Relaxed structures: Y3CF5

In Y3CF5, every F atom was replaced by H or Cl. Each began in the structure of Y3CF5, and the atoms and the lattice relaxed within its symmetry.

Y3CF5 (P-62m), unstable to distortion according to a learned potential, relaxed in r2SCAN (VASP):
{"group": "P-62m", "cell": {"a": 6.542, "c": 3.503}, "sites": [["C", "1a", 0, 0, 0], ["F", "2d", "1/3", "2/3", 0.5], ["F", "3f", 0, 0.5029, 0], ["Y", "3g", 0, 0.2982, 0.5]]}

Y3CF5 (P-62m), unstable to distortion according to a learned potential, relaxed in AM05 (SIESTA):
{"group": "P-62m", "cell": {"a": 6.526, "c": 3.487}, "sites": [["C", "1a", 0, 0, 0], ["F", "2d", "1/3", "2/3", 0.5], ["F", "3f", 0, 0.5042, 0], ["Y", "3g", 0, 0.2981, 0.5]]}

Y3CH5 (P-62m), unstable to distortion according to a learned potential, relaxed in PBEsol (VASP):
{"group": "P-62m", "cell": {"a": 6.203, "c": 3.307}, "sites": [["C", "1a", 0, 0, 0], ["H", "2d", "1/3", "2/3", 0.5], ["H", "3f", 0, 0.5438, 0], ["Y", "3g", 0, 0.3011, 0.5]]}

Y3CH5 (P-62m), unstable to distortion according to a learned potential, relaxed in AM05 (SIESTA):
{"group": "P-62m", "cell": {"a": 6.226, "c": 3.322}, "sites": [["C", "1a", 0, 0, 0], ["H", "2d", "1/3", "2/3", 0.5], ["H", "3f", 0, 0.5413, 0], ["Y", "3g", 0, 0.3013, 0.5]]}

Y3CCl5 (P-62m), unstable to distortion according to a learned potential, relaxed in PBEsol (VASP):
{"group": "P-62m", "cell": {"a": 7.674, "c": 3.968}, "sites": [["C", "1a", 0, 0, 0], ["Cl", "2d", "1/3", "2/3", 0.5], ["Cl", "3f", 0, 0.479, 0], ["Y", "3g", 0, 0.2644, 0.5]]}

Y3CCl5 (P-62m), unstable to distortion according to a learned potential, relaxed in AM05 (SIESTA):
{"group": "P-62m", "cell": {"a": 7.716, "c": 3.967}, "sites": [["C", "1a", 0, 0, 0], ["Cl", "2d", "1/3", "2/3", 0.5], ["Cl", "3f", 0, 0.4771, 0], ["Y", "3g", 0, 0.2634, 0.5]]}
